Relaxed structures from a DFT study of Ti on Si's site at the Si core of the basal 90° Shockley partial in SiC (P63mc)

They can include metastable forms and reference structures, such as a clean host or a free molecule. Learned potentials proposed many of the starting structures, and made any amorphous part.

The defect in the dipole's cell (C448Si447Ti), relaxed in r2SCAN:
896
Lattice="19.5527 -20.1928 -1.5565 17.7566 20.1928 1.5522 0 0 12.3107" pbc="T T T"
Si 8.973 -2.387 -0.185
C 8.89 -5.505 -0.063
C 17.581 -17.965 -0.013
Si 19.371 -17.341 -0.008
C 19.455 -15.448 -0.01
Si 15.938 -14.796 -0.011
Si 21.243 -14.822 -0.011
C 15.969 -12.905 -0.011
C 21.284 -12.919 -0.013
Si 14.205 -12.277 -0.011
Si 19.512 -12.286 -0.012
Si 24.853 -12.308 -0.02
C 14.204 -10.403 -0.013
C 19.521 -10.394 -0.012
C 24.867 -10.397 -0.015
Si 12.428 -9.792 -0.014
Si 17.742 -9.765 -0.011
Si 23.086 -9.751 -0.013
Si 28.436 -9.764 -0.016
C 12.411 -7.918 -0.019
C 17.72 -7.872 -0.011
C 23.081 -7.837 -0.011
C 28.448 -7.837 -0.009
Si 8.883 -7.354 -0.035
Si 14.17 -7.283 -0.013
Si 19.489 -7.239 -0.01
Si 24.866 -7.188 -0.01
Si 30.24 -7.209 -0.016
C 14.128 -5.406 -0.01
C 19.434 -5.348 -0.009
C 24.846 -5.259 -0.006
C 30.272 -5.292 -0.02
Si 10.644 -4.888 -0.02
Si 5.41 -4.812 -0.021
Si 15.872 -4.748 -0.008
Si 21.198 -4.702 -0.011
Si 32.092 -4.692 -0.01
Si 26.677 -4.637 0.034
C 10.652 -3.057 -0.01
C 5.492 -2.926 -0.019
C 15.769 -2.856 -0.001
C 21.075 -2.806 -0.014
C 32.181 -2.787 -0.015
Si 13.985 -2.254 0.002
Si 3.793 -2.238 0.011
Si 19.255 -2.194 -0.007
Ti 24.74 -2.127 -0.011
Si 30.397 -2.114 -0.025
C 13.78 -0.366 0.026
C 19.044 -0.308 -0.004
C 36.015 -0.303 -0.005
C 26.765 -2.758 0.104
C 4.056 -0.345 0.071
Si 5.933 0.244 0.122
Si 11.987 0.229 0.07
Si 27.163 0.523 0.382
Si 9.404 0.204 1.201
C 8.072 -3.029 1.362
Si 25.056 0.536 1.404
C 8.966 2.095 1.413
C 20.233 -17.979 1.534
C 22.12 -15.464 1.529
C 16.806 -15.432 1.528
Si 18.584 -14.807 1.527
Si 23.92 -14.849 1.521
C 13.325 -12.884 1.528
C 18.623 -12.911 1.527
C 23.954 -12.937 1.521
Si 16.856 -12.281 1.527
Si 22.179 -12.293 1.525
C 11.548 -10.412 1.526
C 16.859 -10.398 1.526
C 22.192 -10.391 1.526
C 27.541 -10.409 1.523
Si 9.772 -9.809 1.524
Si 15.083 -9.777 1.527
Si 20.409 -9.76 1.527
Si 25.762 -9.753 1.524
C 9.764 -7.944 1.511
C 15.062 -7.894 1.525
C 20.392 -7.86 1.528
C 25.766 -7.829 1.528
Si 11.529 -7.326 1.525
Si 16.823 -7.256 1.528
Si 22.168 -7.223 1.528
Si 27.56 -7.198 1.54
C 6.258 -5.457 1.516
C 11.508 -5.465 1.528
C 16.77 -5.371 1.53
C 22.117 -5.329 1.527
Si 8.03 -4.878 1.457
Si 13.24 -4.788 1.528
Si 18.524 -4.724 1.53
Si 23.889 -4.672 1.537
Si 29.404 -4.663 1.54
C 2.892 -2.87 1.542
C 13.165 -2.897 1.54
C 18.405 -2.83 1.533
Si 6.374 -2.358 1.526
Si 11.394 -2.311 1.525
Si 16.604 -2.215 1.54
Si 21.92 -2.163 1.532
Si 33.129 -2.175 1.53
C 21.671 -0.282 1.532
C 33.366 -0.281 1.503
Si 19.877 0.334 1.542
Si 35.166 0.337 1.526
Si 29.932 0.391 1.527
C 14.377 2.178 1.549
C 19.713 2.226 1.542
Si 5.182 2.798 1.544
Si 10.75 2.757 1.514
Si 16.148 2.823 1.545
Si 21.455 2.877 1.542
Si 31.858 2.892 1.545
C 5.248 4.699 1.535
C 10.686 4.66 1.53
C 16.064 4.714 1.542
C 21.389 4.758 1.547
C 31.92 4.778 1.544
Si 7.056 5.309 1.508
Si 12.467 5.316 1.539
Si 17.834 5.357 1.542
Si 28.424 5.455 1.549
C 7.077 7.231 1.526
C 12.444 7.226 1.54
C 17.797 7.252 1.543
C 23.117 7.284 1.547
C 28.425 7.319 1.543
Si 10.655 7.853 1.538
Si 16.012 7.871 1.543
Si 21.34 7.889 1.545
Si 26.65 7.914 1.548
C 10.66 9.77 1.542
C 16.008 9.765 1.544
C 21.329 9.766 1.543
C 26.643 9.775 1.538
Si 14.231 10.402 1.544
Si 19.558 10.397 1.543
Si 24.867 10.382 1.54
C 24.866 12.25 1.535
C 14.255 12.308 1.547
C 19.574 12.288 1.545
Si 16.044 12.93 1.547
Si 21.349 12.899 1.542
C 16.101 14.824 1.55
C 21.392 14.781 1.543
Si 17.897 15.45 1.55
C 27.578 -5.29 1.559
C 23.727 -2.793 1.591
C 29.505 -2.767 1.553
Si 27.723 -2.115 1.615
C 11.152 -0.422 1.591
C 1.347 -0.316 1.552
C 16.384 -0.33 1.557
Si 3.154 0.303 1.568
Si 14.564 0.285 1.582
C 3.354 2.195 1.551
C 30.084 2.285 1.56
C 24.907 2.391 1.552
Si 26.66 2.988 1.603
C 26.663 4.844 1.574
Si 23.142 5.406 1.551
C 18.011 17.347 1.556
Si 16.263 17.995 1.553
C 28.164 -0.248 1.739
C 6.745 -0.522 1.758
C 8.277 -0.527 2.471
Si 8.808 -2.358 2.905
Si 8.883 -7.341 3.045
C 8.878 -5.481 3.02
Si 10.617 -4.833 3.049
C 24.398 -0.233 3.004
C 30.827 -0.25 3.019
Si 22.541 0.365 3.048
Si 7.94 2.72 2.971
C 7.953 4.642 3.026
C 17.576 -17.964 3.067
Si 19.367 -17.34 3.07
C 19.452 -15.447 3.067
Si 15.949 -14.782 3.067
Si 21.241 -14.821 3.066
C 15.976 -12.898 3.067
C 21.282 -12.918 3.064
Si 14.207 -12.278 3.068
Si 19.511 -12.286 3.066
Si 24.855 -12.31 3.057
C 14.206 -10.405 3.066
C 19.52 -10.394 3.066
C 24.868 -10.397 3.063
Si 12.431 -9.797 3.064
Si 17.741 -9.766 3.066
Si 23.085 -9.754 3.065
Si 28.436 -9.764 3.066
C 12.417 -7.928 3.059
C 17.719 -7.873 3.067
C 23.078 -7.842 3.066
C 28.449 -7.839 3.078
Si 14.172 -7.285 3.063
Si 19.488 -7.239 3.067
Si 24.862 -7.198 3.067
Si 30.241 -7.211 3.079
C 14.131 -5.407 3.063
C 19.433 -5.35 3.069
C 24.837 -5.287 3.067
C 30.276 -5.295 3.09
Si 5.411 -4.818 3.065
Si 15.871 -4.746 3.069
Si 21.197 -4.702 3.067
Si 32.099 -4.699 3.078
Si 26.631 -4.626 3.075
C 5.498 -2.94 3.073
C 10.574 -2.938 3.055
C 15.765 -2.853 3.077
C 21.064 -2.809 3.071
C 32.204 -2.805 3.086
C 26.586 -2.692 3.076
Si 3.788 -2.247 3.081
Si 13.975 -2.248 3.084
Si 19.252 -2.196 3.075
Si 24.685 -2.114 3.051
Si 30.439 -2.115 3.08
C 13.694 -0.366 3.139
C 3.974 -0.349 3.11
C 19.033 -0.312 3.074
C 36.005 -0.301 3.077
Si 5.766 0.241 3.146
Si 0.507 0.322 3.094
Si 17.237 0.313 3.086
Si 32.569 0.361 3.055
C 6.068 2.132 3.067
C 11.659 2.12 3.086
C 17.063 2.206 3.082
C 22.347 2.252 3.079
C 32.712 2.255 3.078
C 27.525 2.371 3.149
Si 2.488 2.832 3.093
Si 13.449 2.783 3.089
Si 18.817 2.847 3.079
Si 24.066 2.932 3.102
Si 34.486 2.871 3.078
Si 29.276 2.995 3.094
C 13.374 4.681 3.08
C 18.736 4.733 3.081
C 24.027 4.802 3.1
C 29.299 4.848 3.083
Si 9.757 5.279 3.064
Si 15.154 5.336 3.082
Si 20.495 5.379 3.084
Si 25.78 5.443 3.107
Si 31.069 5.434 3.083
C 9.758 7.208 3.075
C 15.121 7.239 3.082
C 20.46 7.266 3.083
C 25.768 7.309 3.091
Si 7.978 7.863 3.069
Si 13.333 7.86 3.081
Si 18.681 7.88 3.082
Si 23.993 7.904 3.086
Si 29.309 7.916 3.082
C 13.334 9.766 3.083
C 18.672 9.767 3.082
C 23.983 9.77 3.08
Si 11.555 10.417 3.082
Si 16.899 10.4 3.083
Si 22.211 10.391 3.081
C 11.573 12.341 3.086
C 16.921 12.298 3.085
C 22.218 12.271 3.08
Si 13.371 12.95 3.085
Si 18.702 12.919 3.084
Si 23.991 12.868 3.074
C 13.42 14.85 3.087
C 18.757 14.808 3.087
Si 20.542 15.428 3.085
Si 15.229 15.467 3.088
C 15.338 17.365 3.09
Si 18.916 17.98 3.095
Si 11.816 0.219 3.186
Si 27.878 0.558 3.445
Si 8.338 0.214 4.293
C 8.058 -3.008 4.495
Si 29.972 0.537 4.476
C 8.794 2.082 4.502
C 20.232 -17.977 4.608
Si 22.038 -17.358 4.611
C 22.119 -15.462 4.603
C 16.804 -15.434 4.607
Si 18.583 -14.809 4.607
Si 23.919 -14.848 4.596
C 13.322 -12.891 4.607
C 18.623 -12.912 4.606
C 23.953 -12.936 4.596
Si 16.856 -12.281 4.607
Si 22.178 -12.293 4.602
C 11.549 -10.413 4.603
C 16.859 -10.397 4.606
C 22.191 -10.392 4.604
C 27.54 -10.412 4.6
Si 9.773 -9.81 4.599
Si 15.083 -9.775 4.605
Si 20.409 -9.759 4.605
Si 25.762 -9.753 4.602
C 9.765 -7.947 4.584
C 15.061 -7.892 4.604
C 20.393 -7.857 4.606
C 25.764 -7.829 4.607
Si 11.528 -7.324 4.589
Si 16.823 -7.256 4.606
Si 22.171 -7.219 4.605
Si 27.549 -7.181 4.614
C 6.258 -5.463 4.597
C 11.506 -5.46 4.582
C 16.769 -5.371 4.608
C 22.126 -5.32 4.605
C 27.541 -5.247 4.627
Si 8.021 -4.869 4.556
Si 13.246 -4.799 4.603
Si 18.523 -4.725 4.608
Si 23.906 -4.666 4.605
Si 29.347 -4.608 4.611
C 2.895 -2.865 4.621
C 13.178 -2.919 4.612
C 18.402 -2.832 4.613
C 23.811 -2.763 4.602
C 29.348 -2.633 4.608
Si 11.412 -2.365 4.625
Si 6.378 -2.299 4.609
Si 16.604 -2.216 4.616
Si 21.945 -2.169 4.599
Si 33.141 -2.175 4.614
C 1.363 -0.316 4.642
C 16.397 -0.33 4.623
C 21.685 -0.289 4.579
C 33.366 -0.282 4.61
Si 14.589 0.287 4.64
Si 19.883 0.33 4.601
Si 35.163 0.338 4.619
Si 25.114 0.39 4.599
C 3.368 2.19 4.635
C 14.393 2.181 4.623
C 19.714 2.223 4.616
C 24.955 2.287 4.632
C 30.141 2.388 4.623
Si 10.68 2.685 4.598
Si 5.202 2.783 4.628
Si 16.155 2.826 4.621
Si 21.456 2.868 4.616
Si 31.891 2.935 4.619
C 10.653 4.62 4.61
C 5.255 4.688 4.615
C 16.068 4.715 4.619
C 21.389 4.754 4.621
C 26.661 4.831 4.649
C 31.94 4.807 4.62
Si 7.063 5.295 4.588
Si 12.45 5.296 4.616
Si 17.836 5.358 4.62
Si 23.137 5.418 4.627
Si 28.424 5.445 4.632
C 7.08 7.222 4.604
C 12.435 7.215 4.618
C 17.798 7.253 4.621
C 23.113 7.291 4.624
C 28.425 7.313 4.624
Si 10.653 7.853 4.614
Si 16.013 7.871 4.62
Si 21.338 7.892 4.622
Si 26.65 7.912 4.627
C 10.66 9.77 4.619
C 16.008 9.766 4.621
C 21.328 9.768 4.62
C 26.643 9.773 4.616
Si 14.231 10.404 4.621
Si 19.558 10.398 4.621
Si 24.869 10.384 4.617
C 14.255 12.311 4.624
C 19.573 12.287 4.623
C 24.867 12.254 4.612
Si 16.044 12.93 4.624
Si 21.348 12.898 4.62
C 16.101 14.825 4.627
C 21.391 14.779 4.622
Si 17.897 15.451 4.627
C 18.01 17.35 4.633
Si 16.26 17.995 4.632
Si 27.386 -2.067 4.675
C 6.594 -0.402 4.688
Si 3.182 0.299 4.667
Si 26.667 2.97 4.676
C 11.021 -0.535 4.835
C 26.891 -0.235 4.799
C 9.48 -0.555 5.513
Si 8.973 -2.387 5.97
C 17.58 -17.965 6.143
Si 19.371 -17.341 6.147
C 19.455 -15.448 6.145
Si 15.938 -14.796 6.145
Si 21.243 -14.822 6.144
C 15.969 -12.905 6.144
C 21.283 -12.919 6.142
Si 14.205 -12.277 6.144
Si 19.512 -12.286 6.143
Si 24.853 -12.309 6.135
C 14.204 -10.403 6.143
C 19.521 -10.394 6.143
C 24.866 -10.397 6.141
Si 12.428 -9.792 6.142
Si 17.742 -9.765 6.144
Si 23.084 -9.753 6.143
Si 28.435 -9.763 6.139
C 12.411 -7.918 6.136
C 17.72 -7.872 6.144
C 23.077 -7.842 6.145
C 28.446 -7.834 6.147
Si 8.883 -7.355 6.12
Si 14.17 -7.284 6.143
Si 19.489 -7.239 6.145
Si 24.86 -7.197 6.146
Si 30.24 -7.208 6.139
C 8.89 -5.505 6.092
C 14.128 -5.407 6.146
C 19.435 -5.349 6.146
C 24.832 -5.285 6.15
C 30.268 -5.291 6.136
Si 10.644 -4.888 6.136
Si 5.411 -4.812 6.134
Si 15.871 -4.748 6.148
Si 21.2 -4.703 6.144
Si 32.089 -4.691 6.145
C 10.651 -3.057 6.146
C 5.493 -2.926 6.136
C 21.081 -2.808 6.141
C 32.172 -2.785 6.141
Si 19.259 -2.196 6.147
Si 30.383 -2.111 6.129
C 24.229 -0.257 6.101
C 30.644 -0.218 6.083
Si 22.483 0.353 6.127
Si 32.499 0.37 6.127
C 11.685 2.121 6.141
Si 7.951 2.723 6.09
C 7.957 4.645 6.125
Si 9.758 5.283 6.144
Si 7.978 7.862 6.147
Si 26.623 -4.62 6.186
C 15.767 -2.857 6.154
C 26.568 -2.685 6.248
Si 13.983 -2.254 6.157
Si 3.793 -2.237 6.166
Si 24.644 -2.111 6.163
C 13.779 -0.366 6.181
C 4.056 -0.345 6.227
C 19.048 -0.311 6.151
C 36.015 -0.303 6.151
Si 11.986 0.228 6.225
Si 0.502 0.324 6.168
Si 17.234 0.312 6.165
C 6.098 2.141 6.183
C 17.062 2.205 6.162
C 22.341 2.249 6.151
C 32.699 2.255 6.157
C 27.512 2.35 6.229
Si 13.461 2.795 6.152
Si 18.819 2.843 6.158
Si 24.061 2.936 6.153
Si 29.267 2.944 6.177
Si 34.482 2.868 6.159
C 13.379 4.688 6.155
C 18.737 4.731 6.159
C 24.024 4.804 6.159
C 29.292 4.817 6.17
Si 15.157 5.339 6.156
Si 20.497 5.375 6.16
Si 25.78 5.44 6.182
Si 31.062 5.423 6.16
C 9.759 7.21 6.152
C 15.123 7.24 6.158
C 20.461 7.264 6.161
C 25.768 7.308 6.168
Si 13.334 7.859 6.156
Si 18.682 7.879 6.16
Si 23.993 7.903 6.163
Si 29.309 7.918 6.16
C 13.336 9.764 6.158
C 18.673 9.766 6.16
C 23.984 9.769 6.157
Si 11.558 10.412 6.159
Si 16.899 10.399 6.161
Si 22.212 10.391 6.159
C 11.58 12.328 6.165
C 16.921 12.298 6.163
C 22.218 12.27 6.158
Si 13.374 12.946 6.166
Si 18.702 12.919 6.162
Si 23.992 12.865 6.153
C 13.426 14.845 6.17
C 18.758 14.809 6.165
Si 20.543 15.431 6.163
Si 15.233 15.465 6.168
C 15.346 17.364 6.172
Si 18.918 17.981 6.175
Si 5.933 0.244 6.278
Si 27.167 0.533 6.529
Si 9.403 0.204 7.356
C 8.072 -3.029 7.518
Si 8.03 -4.878 7.612
Si 25.072 0.538 7.556
C 8.965 2.095 7.568
C 20.233 -17.979 7.689
C 22.119 -15.464 7.684
C 16.806 -15.432 7.683
Si 18.584 -14.807 7.683
Si 23.92 -14.85 7.677
C 13.324 -12.886 7.684
C 18.623 -12.911 7.682
C 23.953 -12.937 7.676
Si 16.856 -12.281 7.682
Si 22.178 -12.293 7.68
C 11.548 -10.413 7.682
C 16.859 -10.398 7.682
C 22.191 -10.392 7.682
C 27.541 -10.41 7.677
Si 9.772 -9.809 7.679
Si 15.083 -9.777 7.682
Si 20.409 -9.76 7.683
Si 25.762 -9.754 7.68
C 9.764 -7.945 7.666
C 15.062 -7.894 7.68
C 20.392 -7.859 7.684
C 25.765 -7.832 7.683
Si 11.529 -7.326 7.681
Si 16.823 -7.256 7.683
Si 22.168 -7.222 7.684
Si 27.554 -7.191 7.689
C 6.258 -5.457 7.671
C 11.508 -5.465 7.684
C 16.77 -5.371 7.686
C 22.119 -5.326 7.685
C 27.563 -5.271 7.701
Si 13.24 -4.788 7.684
Si 18.523 -4.724 7.685
Si 23.894 -4.673 7.685
Si 29.392 -4.659 7.688
C 2.893 -2.87 7.697
C 13.164 -2.897 7.696
C 18.402 -2.832 7.684
C 23.774 -2.779 7.675
C 29.464 -2.762 7.69
Si 6.374 -2.358 7.681
Si 11.393 -2.311 7.68
Si 16.602 -2.216 7.694
Si 21.932 -2.172 7.684
Si 33.128 -2.175 7.682
C 11.152 -0.422 7.747
C 1.348 -0.316 7.707
C 16.383 -0.33 7.711
C 21.685 -0.289 7.683
C 33.364 -0.281 7.658
Si 3.154 0.304 7.723
Si 14.564 0.285 7.736
Si 19.885 0.331 7.693
Si 35.165 0.337 7.681
Si 29.925 0.392 7.682
C 3.354 2.195 7.706
C 14.377 2.178 7.704
C 19.719 2.223 7.696
C 30.081 2.285 7.715
C 24.906 2.388 7.705
Si 5.182 2.798 7.699
Si 10.75 2.757 7.67
Si 16.148 2.823 7.699
Si 21.463 2.868 7.694
Si 31.857 2.892 7.7
C 5.248 4.698 7.691
C 10.686 4.66 7.685
C 16.064 4.714 7.697
C 21.392 4.752 7.699
C 26.663 4.843 7.731
C 31.92 4.778 7.699
Si 7.056 5.308 7.663
Si 12.467 5.316 7.694
Si 17.834 5.357 7.697
Si 23.143 5.406 7.706
Si 28.424 5.455 7.705
C 7.077 7.23 7.682
C 12.443 7.226 7.696
C 17.796 7.252 7.698
C 23.117 7.284 7.702
C 28.425 7.319 7.699
Si 10.654 7.853 7.693
Si 16.012 7.87 7.698
Si 21.34 7.889 7.699
Si 26.65 7.913 7.704
C 10.659 9.771 7.697
C 16.008 9.765 7.699
C 21.329 9.766 7.698
C 26.643 9.774 7.694
Si 14.231 10.401 7.699
Si 19.559 10.397 7.699
Si 24.867 10.382 7.695
C 24.866 12.25 7.69
C 14.256 12.307 7.703
C 19.574 12.287 7.7
Si 16.044 12.929 7.702
Si 21.349 12.899 7.697
C 16.103 14.823 7.705
C 21.392 14.781 7.698
Si 17.897 15.45 7.705
C 18.012 17.346 7.712
Si 16.265 17.995 7.709
Si 27.668 -2.099 7.765
Si 26.659 2.987 7.759
C 6.745 -0.522 7.913
C 28.153 -0.244 7.897
C 8.277 -0.527 8.627
Si 8.808 -2.358 9.061
Si 7.94 2.719 9.127
C 17.576 -17.964 9.222
Si 19.367 -17.34 9.225
C 19.452 -15.447 9.223
Si 15.948 -14.783 9.223
Si 21.241 -14.821 9.221
C 15.976 -12.898 9.222
C 21.282 -12.918 9.22
Si 14.207 -12.279 9.224
Si 19.511 -12.286 9.221
Si 24.855 -12.31 9.213
C 14.206 -10.406 9.222
C 19.52 -10.394 9.222
C 24.868 -10.397 9.219
Si 12.431 -9.797 9.22
Si 17.741 -9.766 9.222
Si 23.085 -9.754 9.22
Si 28.436 -9.764 9.218
C 12.417 -7.928 9.214
C 17.719 -7.873 9.222
C 23.078 -7.843 9.222
C 28.449 -7.838 9.226
Si 8.883 -7.341 9.201
Si 14.172 -7.285 9.218
Si 19.488 -7.24 9.223
Si 24.861 -7.199 9.222
Si 30.241 -7.21 9.23
C 8.878 -5.481 9.175
C 14.131 -5.407 9.219
C 19.432 -5.35 9.224
C 24.836 -5.289 9.221
C 30.274 -5.294 9.237
Si 5.411 -4.818 9.22
Si 10.617 -4.833 9.204
Si 15.871 -4.746 9.224
Si 21.196 -4.702 9.223
Si 32.098 -4.699 9.229
Si 26.629 -4.628 9.232
C 5.498 -2.94 9.228
C 10.574 -2.938 9.211
C 15.765 -2.853 9.231
C 21.06 -2.81 9.216
C 32.199 -2.804 9.231
C 26.581 -2.696 9.241
Si 3.788 -2.247 9.236
Si 13.975 -2.248 9.239
Si 19.249 -2.196 9.223
Si 24.679 -2.116 9.181
Si 30.433 -2.115 9.221
C 19.033 -0.312 9.223
C 36.005 -0.301 9.231
C 24.4 -0.233 9.15
C 30.82 -0.249 9.173
Si 0.507 0.322 9.249
Si 17.237 0.313 9.238
Si 22.541 0.365 9.202
Si 32.565 0.361 9.209
C 6.068 2.132 9.222
C 11.659 2.12 9.241
C 17.063 2.206 9.235
C 22.347 2.252 9.237
C 32.71 2.254 9.233
Si 2.488 2.832 9.248
Si 13.449 2.783 9.244
Si 18.817 2.847 9.231
Si 34.485 2.871 9.233
C 7.953 4.642 9.181
C 13.374 4.681 9.235
C 18.736 4.733 9.234
C 29.297 4.845 9.24
Si 9.757 5.279 9.22
Si 15.154 5.336 9.237
Si 20.495 5.379 9.235
Si 31.068 5.432 9.238
C 9.758 7.207 9.23
C 15.121 7.239 9.237
C 20.461 7.266 9.237
C 25.768 7.309 9.247
Si 7.978 7.862 9.224
Si 13.333 7.86 9.237
Si 18.681 7.88 9.236
Si 23.993 7.903 9.241
Si 29.309 7.916 9.238
C 13.334 9.766 9.238
C 18.672 9.766 9.237
C 23.983 9.77 9.235
Si 11.556 10.417 9.236
Si 16.9 10.4 9.238
Si 22.211 10.391 9.236
C 11.574 12.34 9.24
C 16.922 12.297 9.24
C 22.218 12.271 9.236
Si 13.372 12.949 9.239
Si 18.702 12.918 9.24
Si 23.991 12.868 9.229
C 13.42 14.849 9.24
C 18.758 14.808 9.243
Si 20.542 15.428 9.24
Si 15.229 15.467 9.243
C 15.338 17.365 9.244
C 13.694 -0.366 9.294
C 3.974 -0.349 9.266
Si 5.766 0.241 9.301
Si 11.816 0.219 9.341
C 27.522 2.365 9.308
Si 24.064 2.933 9.254
Si 29.273 2.991 9.25
C 24.026 4.803 9.256
Si 25.78 5.443 9.263
Si 18.917 17.98 9.251
Si 27.863 0.549 9.609
Si 8.339 0.214 10.448
Si 29.967 0.53 10.635
C 9.765 -7.947 10.739
Si 11.528 -7.324 10.744
C 11.506 -5.46 10.737
Si 8.021 -4.869 10.711
Si 23.897 -4.666 10.75
C 8.058 -3.008 10.651
C 23.746 -2.782 10.674
C 29.376 -2.635 10.749
Si 21.925 -2.163 10.749
C 21.671 -0.284 10.73
C 8.794 2.082 10.658
Si 7.063 5.295 10.743
C 20.231 -17.977 10.763
Si 22.038 -17.358 10.766
C 22.119 -15.462 10.759
C 16.804 -15.435 10.762
Si 18.583 -14.809 10.762
Si 23.919 -14.848 10.752
C 13.321 -12.892 10.763
C 18.622 -12.912 10.761
C 23.953 -12.936 10.752
Si 16.856 -12.281 10.762
Si 22.178 -12.293 10.758
C 11.549 -10.413 10.758
C 16.859 -10.397 10.762
C 22.192 -10.391 10.76
C 27.54 -10.41 10.754
Si 9.773 -9.81 10.754
Si 15.083 -9.775 10.76
Si 20.409 -9.759 10.76
Si 25.762 -9.752 10.758
C 15.061 -7.892 10.759
C 20.393 -7.858 10.761
C 25.765 -7.827 10.762
Si 16.822 -7.256 10.761
Si 22.17 -7.221 10.761
Si 27.554 -7.188 10.764
C 6.258 -5.463 10.752
C 16.769 -5.371 10.763
C 22.122 -5.325 10.763
C 27.553 -5.263 10.772
Si 13.246 -4.799 10.758
Si 18.523 -4.724 10.763
Si 29.355 -4.612 10.761
C 2.895 -2.865 10.777
C 13.179 -2.919 10.767
C 18.403 -2.831 10.765
Si 11.413 -2.365 10.781
Si 6.378 -2.299 10.764
Si 16.605 -2.216 10.77
Si 33.139 -2.176 10.764
Si 27.433 -2.089 10.831
C 6.594 -0.402 10.843
C 1.363 -0.316 10.797
C 16.398 -0.33 10.777
C 33.365 -0.283 10.763
Si 3.182 0.299 10.822
Si 14.589 0.287 10.794
Si 19.875 0.333 10.752
Si 35.163 0.337 10.773
Si 25.095 0.393 10.752
C 3.368 2.19 10.79
C 14.393 2.181 10.777
C 19.708 2.225 10.769
C 24.953 2.292 10.784
C 30.138 2.382 10.779
Si 10.68 2.685 10.753
Si 5.202 2.783 10.783
Si 16.155 2.826 10.775
Si 21.448 2.877 10.769
Si 31.889 2.932 10.774
Si 26.665 2.97 10.833
C 10.653 4.62 10.765
C 5.255 4.688 10.77
C 16.068 4.715 10.774
C 21.386 4.759 10.773
C 26.66 4.83 10.806
C 31.938 4.805 10.775
Si 12.45 5.296 10.771
Si 17.836 5.359 10.774
Si 23.136 5.418 10.782
Si 28.424 5.444 10.788
C 7.08 7.222 10.759
C 12.435 7.215 10.773
C 17.798 7.253 10.775
C 23.113 7.292 10.78
C 28.425 7.312 10.779
Si 10.653 7.853 10.77
Si 16.013 7.871 10.775
Si 21.338 7.892 10.777
Si 26.65 7.912 10.782
C 10.66 9.77 10.774
C 16.008 9.766 10.776
C 21.327 9.768 10.775
C 26.643 9.772 10.771
Si 14.231 10.404 10.776
Si 19.557 10.397 10.776
Si 24.868 10.384 10.773
C 14.255 12.311 10.778
C 19.573 12.287 10.778
C 24.867 12.254 10.767
Si 16.044 12.93 10.779
Si 21.348 12.898 10.776
C 16.101 14.825 10.781
C 21.391 14.779 10.777
Si 17.897 15.451 10.782
C 18.01 17.35 10.788
Si 16.26 17.995 10.785
C 11.022 -0.535 10.99
C 26.87 -0.261 10.971
C 9.481 -0.555 11.668
C 30.65 -0.221 12.239
Si 7.952 2.723 12.245
C 24.166 -0.178 12.255
Si 0.502 0.324 12.323
Si 17.232 0.313 12.32
Si 22.442 0.384 12.283
Si 32.502 0.369 12.282
C 6.098 2.141 12.339
C 11.685 2.121 12.296
C 17.06 2.206 12.317
C 22.32 2.272 12.306
C 32.699 2.255 12.312
Si 13.461 2.795 12.308
Si 18.816 2.845 12.313
Si 24.054 2.933 12.309
Si 29.265 2.94 12.333
Si 34.482 2.867 12.314
C 7.957 4.646 12.281
C 13.379 4.688 12.31
C 18.736 4.732 12.314
C 24.023 4.803 12.314
C 29.291 4.814 12.325
Si 9.758 5.283 12.299
Si 15.157 5.339 12.311
Si 20.495 5.377 12.316
Si 25.779 5.44 12.337
Si 31.061 5.421 12.316
C 9.759 7.21 12.307
C 15.123 7.24 12.313
C 20.461 7.265 12.316
C 25.768 7.308 12.323
Si 7.978 7.863 12.301
Si 13.334 7.859 12.311
Si 18.681 7.88 12.315
Si 23.992 7.903 12.318
Si 29.309 7.918 12.315
C 13.335 9.764 12.313
C 18.672 9.766 12.315
C 23.983 9.77 12.313
Si 11.558 10.412 12.314
Si 16.899 10.4 12.316
Si 22.211 10.39 12.314
C 11.579 12.329 12.318
C 16.921 12.298 12.318
C 22.218 12.27 12.313
Si 13.374 12.947 12.319
Si 18.702 12.919 12.317
Si 23.992 12.865 12.308
C 13.425 14.846 12.323
C 18.757 14.809 12.32
Si 20.542 15.43 12.319
Si 15.232 15.466 12.322
C 15.344 17.364 12.325
Si 18.918 17.981 12.33
C 27.509 2.342 12.385
